Relaxed structures from a DFT study of Ga on As's site at the As core of the 90° Shockley partial in GaAs (F-43m)

They can include metastable forms and reference structures, such as a clean host or a free molecule. Learned potentials proposed many of the starting structures, and made any amorphous part.

The defect in the dipole's cell (As287Ga289), relaxed in r2SCAN:
576
Lattice="19.6274 -19.6999 0.0151 21.968 19.6999 -0.0305 0 0 16.0337" pbc="T T T"
Ga 22.72 -15.997 0.009
As 15.679 -13.531 0.01
As 22.619 -13.539 0.007
Ga 18 -12.71 0.011
As 10.985 -10.248 0.022
As 17.971 -10.249 0.008
Ga 20.29 -9.433 0.006
As 20.327 -6.974 0.006
As 27.203 -6.988 0
Ga 29.508 -6.2 0.019
Ga 8.605 -6.111 0.014
Ga 15.707 -6.139 0
Ga 22.643 -6.15 0.003
As 8.511 -3.653 0.016
As 22.766 -3.688 0.002
As 29.565 -3.742 0.013
Ga 3.815 -2.866 0.012
Ga 18.191 -2.869 0
Ga 25.084 -2.856 -0.005
As 18.531 -0.425 0
Ga 1.104 0.413 0.019
As 35.445 2.824 0.003
As 21.133 2.875 -0.004
Ga 16.628 3.745 -0.004
Ga 23.454 3.734 0.002
Ga 37.755 3.71 -0.013
As 30.598 6.113 0.032
As 16.69 6.178 0
As 23.552 6.208 0.026
Ga 18.977 6.993 -0.01
Ga 25.892 7.017 0.016
Ga 32.937 6.963 0
As 12.134 9.41 -0.011
As 19.038 9.435 -0.014
As 25.958 9.472 0.013
Ga 14.434 10.198 0.03
Ga 28.279 10.27 0.001
As 21.305 12.663 -0.013
As 28.261 12.736 -0.009
Ga 16.7 13.452 -0.007
Ga 23.591 13.536 -0.006
As 23.477 15.997 -0.026
Ga 18.859 16.784 -0.019
As 3.446 -0.415 0.074
Ga 7.908 0.407 0.055
Ga 30.584 3.628 0.086
As 14.411 12.639 0.069
Ga 31.876 -3.018 0.216
Ga 13.883 0.614 0.266
As 32.432 -0.627 0.726
Ga 11.637 0.608 1.305
As 34.726 -0.621 1.741
Ga 12.181 -6.049 1.943
As 12.241 -3.568 1.853
As 28.792 -0.47 1.948
Ga 24.322 0.44 1.932
As 10.962 2.929 1.895
Ga 8.698 7.011 1.945
As 16.98 -16.819 2.01
Ga 19.284 -15.987 2.015
As 19.168 -13.534 2.012
As 26.04 -13.505 1.988
Ga 14.471 -12.742 2.016
Ga 21.473 -12.715 2.009
As 14.469 -10.26 2.009
As 21.439 -10.259 2.007
As 28.304 -10.257 1.989
Ga 30.615 -9.51 2.002
Ga 9.818 -9.385 2.029
Ga 16.803 -9.432 2.014
Ga 23.74 -9.432 2.007
As 30.609 -7.082 2.008
As 16.844 -6.964 2.019
As 23.771 -6.978 2.005
As 9.834 -6.893 2.016
Ga 19.18 -6.151 2.012
Ga 26.075 -6.171 2.001
As 19.308 -3.69 2.017
As 26.168 -3.712 1.998
As 5.047 -3.639 2.024
Ga 35.111 -3.042 2.007
Ga 21.643 -2.855 2.002
Ga 28.473 -2.928 2.013
Ga 14.681 -2.815 1.979
As 21.971 -0.403 1.984
Ga 17.486 0.396 2.031
Ga 39.273 0.427 1.97
As 17.685 2.847 2.004
As 4.234 2.87 1.998
As 24.629 2.894 1.988
Ga 34.155 3.576 2.008
Ga 19.983 3.657 2.005
Ga 27.004 3.691 1.998
Ga 6.488 3.754 1.959
Ga 13.205 3.818 1.969
As 20.05 6.104 2.005
As 34.1 6.076 1.995
As 13.262 6.236 2.002
As 27.079 6.157 2.001
Ga 15.567 6.981 2.011
Ga 22.291 7.002 2.016
Ga 29.429 6.957 2.041
As 15.596 9.416 2.026
As 29.464 9.443 2.014
Ga 22.51 9.482 1.993
Ga 17.9 10.223 2.007
Ga 24.742 10.34 2.003
As 17.848 12.674 2.006
As 24.819 12.789 1.992
Ga 20.148 13.48 1.991
Ga 27.115 13.609 1.999
As 20.018 15.949 1.981
Ga 22.29 16.807 1.978
As 21.958 19.267 1.984
Ga 32.897 -6.308 2.115
Ga 7.362 -2.772 2.062
As 15.197 -0.407 2.06
Ga 4.647 0.421 2.064
As 31.707 2.776 2.138
As 32.858 -3.875 2.239
As 7.038 -0.324 2.202
Ga 31.036 0.401 2.453
As 11.751 -0.362 3.636
Ga 11.192 -2.75 3.915
As 38.078 -0.44 3.911
Ga 27.647 0.415 3.901
Ga 35.695 0.411 3.878
Ga 9.854 3.803 3.925
As 9.84 6.235 3.942
As 20.436 -16.827 4.017
Ga 22.728 -15.996 4.02
As 15.675 -13.543 4.014
As 22.615 -13.545 4.014
Ga 17.998 -12.718 4.014
Ga 24.906 -12.722 4.007
As 10.985 -10.258 4.025
As 17.973 -10.259 4.012
As 24.863 -10.274 4.007
Ga 27.159 -9.477 3.998
Ga 13.308 -9.385 4.005
Ga 20.291 -9.44 4.011
As 20.33 -6.982 4.01
As 27.16 -7.043 4.005
As 13.328 -6.897 3.983
Ga 29.47 -6.334 4.011
Ga 22.642 -6.151 4.006
Ga 15.684 -6.109 4.021
Ga 8.682 -5.996 4.03
As 29.462 -3.917 4
As 36.242 -3.777 4.03
As 22.762 -3.694 4.002
As 15.78 -3.644 4.03
As 8.707 -3.487 4.031
Ga 3.79 -2.881 4.016
Ga 18.161 -2.851 4.019
Ga 25.075 -2.869 3.997
As 3.443 -0.425 4.018
As 25.347 -0.412 3.97
Ga 1.125 0.417 3.995
Ga 14.048 0.395 4.049
Ga 20.868 0.42 4.024
As 28.145 2.839 4.022
As 14.273 2.866 3.959
As 21.146 2.874 4.005
As 35.415 2.855 3.995
As 7.568 3.003 3.99
Ga 16.566 3.677 4.006
Ga 23.47 3.724 3.991
Ga 37.752 3.699 3.977
As 16.657 6.129 4.02
As 23.57 6.203 3.983
Ga 32.939 6.949 4.008
Ga 12.131 7.016 4.004
Ga 18.95 6.958 4.017
Ga 25.909 7.028 3.991
As 12.129 9.443 4.009
As 19.02 9.405 4.024
As 25.983 9.493 3.985
Ga 21.373 10.129 4.043
Ga 14.443 10.188 4.035
Ga 28.309 10.311 4.02
As 21.301 12.638 3.988
As 28.321 12.797 4
Ga 16.7 13.469 4.014
Ga 23.583 13.521 3.984
As 23.459 15.982 3.987
Ga 18.861 16.802 3.973
As 18.52 -0.408 4.075
Ga 30.567 3.619 4.131
As 30.593 6.105 4.071
As 14.429 12.618 4.078
Ga 31.672 -3.044 4.242
Ga 8.068 0.617 4.288
As 31.155 -0.639 4.769
Ga 10.306 0.599 5.33
As 28.851 -0.617 5.76
As 34.777 -0.483 5.926
Ga 39.249 0.415 5.925
As 10.933 2.923 5.907
As 16.956 -16.828 6.015
Ga 19.269 -15.999 6.019
As 19.158 -13.542 6.021
As 26.038 -13.501 6.026
Ga 14.508 -12.701 6.018
Ga 21.466 -12.724 6.019
As 21.431 -10.267 6.017
As 28.306 -10.258 6.002
As 14.488 -10.234 6.005
Ga 30.609 -9.484 6.029
Ga 9.829 -9.389 6.033
Ga 16.819 -9.423 6.015
Ga 23.731 -9.442 6.009
As 30.605 -7.053 6.038
As 16.858 -6.964 6.01
As 23.756 -6.991 6.012
As 9.837 -6.898 6.03
Ga 19.19 -6.152 6.013
Ga 26.061 -6.2 6.01
Ga 12.181 -6.051 6.009
As 26.128 -3.752 6.009
As 5.004 -3.698 6.014
As 19.319 -3.697 6.009
As 12.233 -3.564 6.005
Ga 28.428 -3.023 5.985
Ga 21.653 -2.863 6.009
Ga 35.083 -2.949 6.015
Ga 7.311 -2.81 6.013
As 21.988 -0.415 6.018
Ga 24.302 0.447 5.992
As 4.229 2.877 6.012
As 17.69 2.862 6.013
As 24.614 2.896 6.003
Ga 13.223 3.711 5.972
Ga 20.005 3.69 6.008
Ga 26.971 3.715 5.997
Ga 34.234 3.691 6.037
Ga 6.494 3.759 6.019
As 20.119 6.147 6.01
As 13.243 6.16 5.995
As 27.066 6.175 6.002
As 34.154 6.154 6.01
Ga 8.703 7.003 5.964
Ga 15.539 6.954 6.023
Ga 22.437 6.971 6.021
Ga 29.415 6.981 6.046
As 15.563 9.395 6.044
As 29.472 9.456 6.027
Ga 17.86 10.206 6.016
Ga 24.8 10.251 6.002
As 17.851 12.655 6.007
As 24.759 12.714 5.996
Ga 20.138 13.502 5.982
Ga 27.072 13.546 5.995
As 20.014 15.971 5.982
Ga 22.292 16.82 5.986
As 21.973 19.281 5.964
Ga 32.903 -6.294 6.09
Ga 14.643 -2.782 6.057
As 6.752 -0.4 6.093
Ga 4.469 0.415 6.054
Ga 17.323 0.418 6.073
As 22.485 9.424 6.077
As 32.87 -3.859 6.171
As 14.93 -0.333 6.197
As 31.906 2.826 6.151
Ga 32.552 0.444 6.459
As 10.195 -0.389 7.639
Ga 10.819 -2.776 7.912
As 25.506 -0.414 7.934
Ga 27.899 0.426 7.895
Ga 35.931 0.388 7.881
Ga 9.866 3.771 7.927
As 20.427 -16.827 8.025
Ga 22.719 -15.997 8.026
As 15.678 -13.532 8.026
As 22.619 -13.539 8.023
Ga 18 -12.71 8.028
Ga 24.9 -12.677 8.017
As 17.971 -10.25 8.024
As 10.99 -10.25 8.04
As 24.876 -10.233 8.016
Ga 13.322 -9.414 8.015
Ga 20.29 -9.434 8.022
Ga 27.18 -9.434 8.005
As 20.327 -6.975 8.023
As 27.202 -6.985 8.016
As 13.361 -6.942 7.991
Ga 22.643 -6.15 8.019
Ga 29.507 -6.199 8.035
Ga 8.6 -6.115 8.034
Ga 15.708 -6.139 8.018
As 36.23 -3.8 8.002
As 8.507 -3.658 8.033
As 15.835 -3.683 8.012
As 22.766 -3.689 8.018
As 29.563 -3.74 8.029
Ga 3.812 -2.868 8.029
Ga 18.193 -2.868 8.018
Ga 25.084 -2.858 8.008
As 18.534 -0.424 8.018
As 38.226 -0.443 7.962
Ga 1.104 0.414 8.037
Ga 20.853 0.423 8.002
As 35.443 2.825 8.02
As 7.622 2.88 7.999
As 21.139 2.87 8.014
As 28.181 2.865 7.979
As 14.353 2.999 8.008
Ga 16.636 3.749 8.017
Ga 23.472 3.704 8.015
Ga 37.755 3.71 8.004
As 30.599 6.11 8.044
As 9.831 6.205 7.964
As 16.705 6.184 8.024
As 23.587 6.152 8.024
Ga 12.129 6.978 7.996
Ga 19.001 6.987 8.016
Ga 25.913 6.98 8.019
Ga 32.938 6.962 8.015
As 12.124 9.409 8.006
As 19.022 9.433 8.023
As 25.96 9.439 8.018
Ga 14.42 10.202 8.045
Ga 21.319 10.262 8.04
Ga 28.283 10.262 8.029
As 21.287 12.715 8.006
As 28.253 12.726 8.01
Ga 16.695 13.456 8.003
Ga 23.591 13.537 8
As 23.476 15.995 7.993
Ga 18.853 16.789 7.989
As 3.446 -0.416 8.092
Ga 7.904 0.4 8.076
Ga 30.584 3.625 8.1
As 14.407 12.641 8.084
Ga 31.875 -3.016 8.231
Ga 13.887 0.616 8.285
As 32.43 -0.626 8.741
Ga 11.64 0.608 9.32
As 34.725 -0.619 9.758
As 12.245 -3.567 9.869
Ga 24.328 0.426 9.95
As 10.963 2.929 9.912
As 16.979 -16.819 10.027
Ga 19.284 -15.986 10.031
As 19.168 -13.534 10.029
As 26.038 -13.504 10.005
Ga 14.471 -12.744 10.033
Ga 21.473 -12.714 10.026
As 14.473 -10.261 10.026
As 21.44 -10.259 10.024
As 28.299 -10.256 10.006
Ga 30.608 -9.508 10.019
Ga 9.825 -9.386 10.046
Ga 16.806 -9.432 10.031
Ga 23.74 -9.43 10.024
As 30.607 -7.08 10.025
As 16.846 -6.965 10.035
As 23.771 -6.977 10.022
As 9.835 -6.894 10.033
Ga 19.181 -6.152 10.029
Ga 26.074 -6.169 10.018
Ga 12.183 -6.049 9.96
As 5.027 -3.67 10.042
As 19.309 -3.692 10.034
As 26.167 -3.709 10.016
Ga 35.109 -3.039 10.023
Ga 21.645 -2.856 10.019
Ga 28.472 -2.926 10.03
Ga 14.687 -2.809 9.996
As 28.789 -0.467 9.965
As 21.973 -0.409 10.001
Ga 17.499 0.412 10.048
Ga 39.271 0.427 9.986
As 4.233 2.872 10.015
As 17.714 2.869 10.021
As 24.639 2.869 10.005
Ga 34.153 3.576 10.025
Ga 20.017 3.699 10.021
Ga 27.009 3.675 10.015
Ga 6.486 3.755 9.976
Ga 13.206 3.818 9.986
As 27.09 6.143 10.018
As 34.099 6.076 10.011
As 13.264 6.237 10.019
As 20.126 6.152 10.021
Ga 8.695 7.012 9.962
Ga 15.57 6.981 10.028
Ga 22.436 6.983 10.021
As 15.574 9.417 10.043
As 22.483 9.439 10.016
As 29.474 9.434 10.031
Ga 17.864 10.234 10.025
Ga 24.796 10.271 10.017
As 17.836 12.683 10.022
As 24.766 12.732 10.01
Ga 20.12 13.524 10.009
Ga 27.084 13.568 10.017
As 20.007 15.977 9.997
Ga 22.289 16.812 9.995
As 21.958 19.27 10.001
Ga 32.894 -6.304 10.132
Ga 7.347 -2.793 10.079
As 15.209 -0.399 10.076
Ga 4.644 0.423 10.08
Ga 29.438 6.948 10.058
As 7.028 -0.339 10.219
As 31.704 2.776 10.155
As 32.856 -3.873 10.256
Ga 31.035 0.401 10.47
As 11.755 -0.361 11.65
Ga 11.192 -2.75 11.929
As 38.075 -0.433 11.93
Ga 27.646 0.414 11.923
Ga 35.693 0.414 11.896
Ga 9.851 3.801 11.939
As 20.436 -16.824 12.034
Ga 22.727 -15.994 12.036
As 15.675 -13.544 12.031
As 22.614 -13.543 12.031
Ga 17.998 -12.718 12.031
Ga 24.905 -12.719 12.024
As 10.991 -10.26 12.042
As 17.974 -10.259 12.03
As 24.863 -10.272 12.025
Ga 27.157 -9.475 12.016
Ga 13.312 -9.385 12.021
Ga 20.292 -9.44 12.028
As 20.331 -6.983 12.027
As 27.159 -7.04 12.022
As 13.33 -6.897 11.999
Ga 29.47 -6.332 12.029
Ga 22.642 -6.151 12.025
Ga 15.686 -6.108 12.037
Ga 8.678 -6 12.043
As 29.461 -3.916 12.018
As 36.24 -3.773 12.048
As 22.763 -3.695 12.021
As 15.782 -3.643 12.046
As 8.703 -3.492 12.046
Ga 3.786 -2.88 12.034
Ga 25.075 -2.869 12.019
Ga 18.163 -2.848 12.034
As 3.442 -0.423 12.033
As 25.347 -0.413 11.995
Ga 1.125 0.42 12.01
Ga 20.871 0.423 12.038
As 28.144 2.838 12.047
As 14.281 2.869 11.973
As 21.152 2.872 12.021
As 35.413 2.857 12.013
As 7.567 2.998 12.004
Ga 16.576 3.683 12.018
Ga 23.485 3.701 12.01
Ga 37.752 3.698 11.994
As 16.676 6.137 12.029
As 9.837 6.233 11.957
As 23.599 6.156 12.014
Ga 32.939 6.948 12.027
Ga 12.128 7.016 12.018
Ga 18.978 6.958 12.023
Ga 25.927 6.993 12.019
As 12.12 9.443 12.026
As 19.009 9.41 12.02
As 25.982 9.461 12.015
Ga 21.307 10.249 11.989
Ga 28.31 10.303 12.024
As 21.277 12.703 12.01
As 28.312 12.788 12.015
Ga 16.695 13.474 12.038
Ga 23.579 13.527 12.013
As 23.458 15.984 12.002
Ga 18.854 16.812 11.998
As 18.523 -0.406 12.091
Ga 14.053 0.397 12.064
As 30.593 6.102 12.094
Ga 14.43 10.191 12.054
As 14.426 12.62 12.096
Ga 30.567 3.617 12.152
Ga 31.672 -3.043 12.26
Ga 8.066 0.61 12.302
As 31.156 -0.637 12.787
Ga 10.306 0.598 13.341
As 28.852 -0.617 13.78
As 34.778 -0.483 13.944
Ga 39.249 0.416 13.945
As 10.933 2.922 13.92
As 16.956 -16.827 14.033
Ga 19.269 -15.998 14.036
As 19.158 -13.542 14.038
As 26.038 -13.501 14.041
Ga 14.508 -12.701 14.036
Ga 21.466 -12.723 14.037
As 21.431 -10.267 14.036
As 28.306 -10.258 14.02
As 14.488 -10.233 14.023
Ga 30.609 -9.484 14.049
Ga 9.828 -9.389 14.044
Ga 16.819 -9.423 14.032
Ga 23.731 -9.442 14.028
As 16.858 -6.964 14.026
As 23.757 -6.991 14.031
As 9.837 -6.898 14.043
Ga 19.19 -6.152 14.03
Ga 26.061 -6.2 14.029
Ga 12.181 -6.05 14.023
As 26.129 -3.751 14.03
As 5.004 -3.698 14.029
As 19.319 -3.696 14.025
As 12.234 -3.563 14.02
Ga 28.429 -3.023 14.004
Ga 21.653 -2.862 14.027
Ga 35.084 -2.949 14.036
Ga 7.311 -2.81 14.031
As 21.987 -0.414 14.034
Ga 24.301 0.449 14.021
As 4.229 2.879 14.029
As 17.69 2.863 14.027
As 24.612 2.9 14.034
Ga 13.223 3.712 13.984
Ga 20.005 3.692 14.019
Ga 26.97 3.716 14.024
Ga 6.494 3.759 14.033
As 20.12 6.148 14.027
As 13.244 6.16 14.005
As 27.064 6.176 14.044
As 34.154 6.154 14.029
Ga 8.704 7.003 13.98
Ga 15.54 6.954 14.03
Ga 22.436 6.976 14.011
As 22.481 9.429 13.951
As 29.47 9.457 14.035
Ga 17.863 10.207 14.026
Ga 24.797 10.253 14.022
As 17.85 12.656 14.028
As 24.758 12.715 14.015
Ga 20.135 13.51 14.027
Ga 27.071 13.547 14.014
As 20.012 15.976 14.005
Ga 22.291 16.823 14.006
As 21.974 19.283 13.98
As 30.606 -7.053 14.056
Ga 32.904 -6.295 14.111
Ga 14.644 -2.782 14.072
As 6.751 -0.4 14.111
Ga 4.469 0.416 14.069
Ga 17.323 0.419 14.087
Ga 34.234 3.692 14.056
Ga 29.413 6.982 14.069
As 15.565 9.395 14.052
As 32.87 -3.859 14.19
As 14.93 -0.333 14.213
As 31.907 2.826 14.171
Ga 32.553 0.444 14.478
As 10.197 -0.386 15.652
Ga 10.821 -2.773 15.927
Ga 27.9 0.428 15.915
Ga 35.933 0.387 15.899
Ga 9.869 3.772 15.941
As 20.427 -16.827 16.043
Ga 24.901 -12.678 16.033
As 24.876 -10.234 16.034
Ga 13.317 -9.413 16.032
Ga 27.181 -9.436 16.023
As 13.359 -6.941 16.007
As 36.234 -3.803 16.021
As 15.833 -3.684 16.029
As 25.506 -0.411 15.958
As 38.229 -0.446 15.982
Ga 20.85 0.422 16.016
As 7.624 2.885 16.013
As 28.181 2.867 16.002
As 14.347 2.996 16.022
As 9.835 6.206 15.978
Ga 12.133 6.979 16.01
Ga 21.39 10.161 15.989
